Relaxed structures from a DFT study of these cases:
- a Ga dangling bond (backed by three N) with added H near the interface of SiO2 on the polar faces of Al0.25Ga0.75N
- a Ga dangling bond (backed by three N) near the interface of SiO2 on the polar faces of Al0.25Ga0.75N

They can include metastable forms and reference structures, such as a clean host or a free molecule. Learned potentials proposed many of the starting structures, and made any amorphous part.

A periodic cell (Al20Ga59H6N75O73Si33), relaxed in r2SCAN:
266
Lattice="11.4786 0 0 -0.4415 11.4701 0 0.8757 -0.6175 24.9292" pbc="T T T"
N 2.289 8.816 0.428
N 8.483 7.15 0.472
N 4.609 11.04 0.566
N 9.396 4.134 0.664
N 6.232 4.869 0.735
N 3.287 5.692 0.706
N 0.153 6.421 0.687
N 5.409 7.907 0.665
N 1.866 0.389 0.847
N 1.027 3.371 0.832
N 10.742 9.537 0.825
N 7.767 10.306 0.828
N 10.363 1.114 0.911
N 7.212 1.882 0.85
N 4.123 2.671 0.944
Ga 8.023 5.38 1.241
Ga 10.282 7.684 1.215
Ga 4.084 9.276 1.201
Ga 6.775 0.064 1.336
Ga 3.731 0.822 1.297
Ga 11.146 4.674 1.327
Ga 1.913 7.007 1.255
Ga 7.207 8.49 1.284
Al 1.041 10.04 1.263
Al 0.585 1.633 1.439
Ga 9.001 2.371 1.388
Ga 2.778 3.949 1.418
Al 5.011 6.149 1.365
Al 9.474 10.833 1.413
Ga 5.899 3.145 1.492
N 8.026 5.414 3.227
N 1.967 6.98 3.243
N 10.267 7.684 3.191
N 7.149 8.448 3.229
N 4.1 9.196 3.204
N 1.097 9.953 3.176
N 6.758 0.062 3.282
N 3.716 0.823 3.27
N 0.623 1.617 3.299
N 8.962 2.38 3.329
N 11.163 4.657 3.273
N 5 6.185 3.268
N 9.433 10.769 3.284
N 5.898 3.174 3.405
N 2.801 3.965 3.352
Ga 10.774 9.47 3.828
Ga 1.94 0.297 3.863
Ga 10.319 1.103 3.9
Ga 4.112 2.616 3.942
Ga 1.025 3.402 3.938
Ga 9.383 4.179 3.916
Al 6.314 4.941 3.915
Al 3.257 5.713 3.9
Ga 0.159 6.448 3.863
Ga 8.504 7.188 3.87
Al 5.416 7.957 3.852
Al 2.376 8.729 3.865
Ga 7.644 10.239 3.88
Ga 4.561 10.99 3.909
Ga 7.202 1.841 3.957
N 1.928 0.302 5.807
N 10.32 1.095 5.826
N 6.325 4.927 5.815
N 3.233 5.709 5.806
N 0.188 6.409 5.842
N 8.511 7.199 5.82
N 5.409 7.986 5.766
N 2.401 8.7 5.789
N 10.763 9.475 5.765
N 7.595 10.261 5.826
N 7.187 1.796 5.894
N 4.105 2.6 5.887
N 0.992 3.403 5.871
N 9.436 4.177 5.866
N 4.584 10.969 5.877
Ga 8.978 2.356 6.449
Al 11.179 4.649 6.444
Al 1.935 6.948 6.404
Ga 10.289 7.712 6.42
Al 4.135 9.213 6.444
Ga 1.038 9.989 6.431
Ga 9.408 10.756 6.367
Al 6.757 0.041 6.466
Ga 3.681 0.789 6.489
Ga 0.613 1.579 6.469
Ga 5.89 3.138 6.487
Ga 2.774 3.91 6.456
Ga 8.079 5.425 6.518
Ga 5.013 6.206 6.488
Ga 7.176 8.462 6.478
N 11.182 4.607 8.337
N 1.958 6.924 8.313
N 9.383 10.765 8.253
N 6.751 0.052 8.363
N 0.655 1.528 8.422
N 8.975 2.341 8.373
N 5.853 3.163 8.447
N 2.803 3.856 8.403
N 10.266 7.719 8.353
N 4.181 9.178 8.364
N 1.042 10.039 8.377
N 3.649 0.815 8.459
N 8.036 5.394 8.485
N 5.073 6.194 8.484
N 7.149 8.414 8.45
Ga 0.126 6.434 8.841
Ga 2.363 8.749 8.908
Ga 10.306 1.037 8.952
Ga 7.208 1.843 9.018
Al 4.106 2.605 8.953
Ga 9.409 4.107 9.022
Ga 3.297 5.623 9.003
Ga 7.664 10.228 8.966
Ga 4.57 10.986 9.026
Al 1.921 0.274 9.073
Ga 1.023 3.33 9.058
Al 6.314 4.887 9.125
Ga 8.542 7.192 9.116
Al 5.441 7.956 9.142
Ga 10.706 9.525 9.076
N 0.23 6.433 10.748
N 4.071 2.633 10.803
N 10.337 0.962 10.864
N 2.365 8.665 10.855
N 7.775 10.189 10.889
N 7.272 1.83 10.965
N 9.432 4.007 10.957
N 3.24 5.656 11
N 4.58 10.958 11.027
N 1.952 0.256 11.052
N 0.972 3.256 11.056
N 6.29 4.847 11.082
Al 1.941 6.913 11.057
N 8.595 7.138 11.11
N 5.391 8.022 11.144
Ga 9.726 10.457 11.146
Ga 6.891 0.014 11.537
Ga 3.781 0.884 11.46
Ga 11.178 4.659 11.45
Al 0.522 1.43 11.628
Al 9.05 2.212 11.558
Ga 5.83 2.984 11.592
Al 3.984 9.271 11.634
Ga 2.767 3.834 11.665
Ga 8.107 5.284 11.66
Ga 7.286 8.501 11.734
Ga 4.997 6.17 11.798
Ga 10.411 7.443 11.793
Ga 1.213 9.932 11.839
N 10.917 9.266 12.404
O 10.871 5.841 12.966
O 5.141 1.992 13.085
O 2.708 9.687 13.126
H 2.806 3.809 13.192
O 7.018 -0.142 13.308
O 11.683 0.883 13.257
O 9.296 2.032 13.256
O 8.406 5.138 13.446
H 10.763 9.387 13.412
O 7.653 8.889 13.496
O 5.013 6.134 13.636
Si 10.267 1.025 14.062
Si 9.812 5.423 14.147
Si 7.556 10.374 14.149
O 9.074 11.036 14.243
Si 5.251 2.311 14.679
Si 2.996 9.329 14.735
O 6.336 3.531 14.812
O 3.331 7.766 14.757
O 4.283 10.241 14.946
O 10.391 4.195 14.983
Si 4.192 6.409 14.993
O 9.841 6.758 15.082
O 3.77 2.712 15.201
O 3.063 5.259 15.228
O 10.645 1.632 15.522
O 5.744 1.095 15.617
O 6.821 10.366 15.611
O 1.227 3.32 15.659
Si 2.759 3.792 15.842
O 1.817 9.591 15.809
Si 11.127 3.118 15.934
O 7.667 5.707 15.931
Si 5.356 10.977 15.899
Si 7.088 4.169 16.092
Si 8.809 6.833 16.313
O 5.07 6.603 16.378
O 8.524 8.414 16.575
O 10.877 9.708 16.639
O 8.212 3.159 16.657
O 5.954 4.307 17.247
Si 0.921 9.451 17.171
O 3.008 3.866 17.416
Si 9.426 9.522 17.359
O 4.851 10.641 17.39
O 10.654 3.331 17.484
O 8.6 10.891 17.611
Si 5.588 5.814 17.729
O 9.436 6.315 17.714
O 1.038 7.988 17.902
Si 9.122 3.115 18.012
O 1.387 10.589 18.251
O 6.911 6.376 18.531
O 8.958 1.728 18.806
Si 3.12 4.679 18.787
O 4.384 5.701 18.789
Si 5.382 -0.356 18.93
Si 8.484 0.196 18.941
Si 8.433 5.884 18.922
O 9.835 9.035 18.855
O 8.597 4.274 19.029
O 1.814 5.615 18.99
O 6.904 0.112 19.145
O 4.464 0.972 19.129
Si 1.379 7.148 19.275
Si 1.677 -0.314 19.782
O 4.497 9.815 19.819
O 3.357 3.5 19.854
O 2.075 1.242 19.972
O 2.623 7.908 19.968
Si 3.558 1.918 20.103
Si 9.922 9.942 20.205
O 11.195 10.924 20.242
O 8.916 6.581 20.284
O 11.581 7.008 20.284
O 8.657 10.934 20.256
Si 3.297 9.177 20.713
O 2.177 10.342 20.813
Si 10.185 7.212 21.068
O 9.984 8.8 21.33
O 4.322 1.923 21.523
O 5.788 -0.247 22.066
O 3.648 8.681 22.226
Si 5.238 1.16 22.591
O 10.112 6.495 22.552
O 6.137 8.622 23.137
O 5.353 4.179 23.213
O 1.572 7.287 23.206
O 11.469 4.274 23.255
O 2.75 4.673 23.328
O 6.44 1.928 23.371
O 10.197 1.904 23.354
O 8.779 4.101 23.362
O 7.39 6.238 23.372
O 8.194 -0.579 23.542
O 1.542 0.857 23.474
O 4.664 6.595 23.519
Si 2.703 8.364 23.53
Ga 6.005 10.362 23.505
O 8.71 8.312 23.568
O 10.327 10.333 23.613
O 4.124 0.628 23.723
Ga 7.018 3.708 23.719
Ga 1.192 5.554 23.663
Si 8.947 6.726 23.664
O 1.987 9.839 23.656
Si 10.206 3.448 23.776
Si 4.199 5.056 23.832
Si 6.139 7.219 23.817
Ga 11.274 0.578 23.862
Si 2.707 -0.079 24.017
Si 8.852 9.842 23.988
H 1.936 2.748 24.736
H 11.565 9.011 24.733
H 8.045 1.239 24.754
H 5.096 2.1 24.86
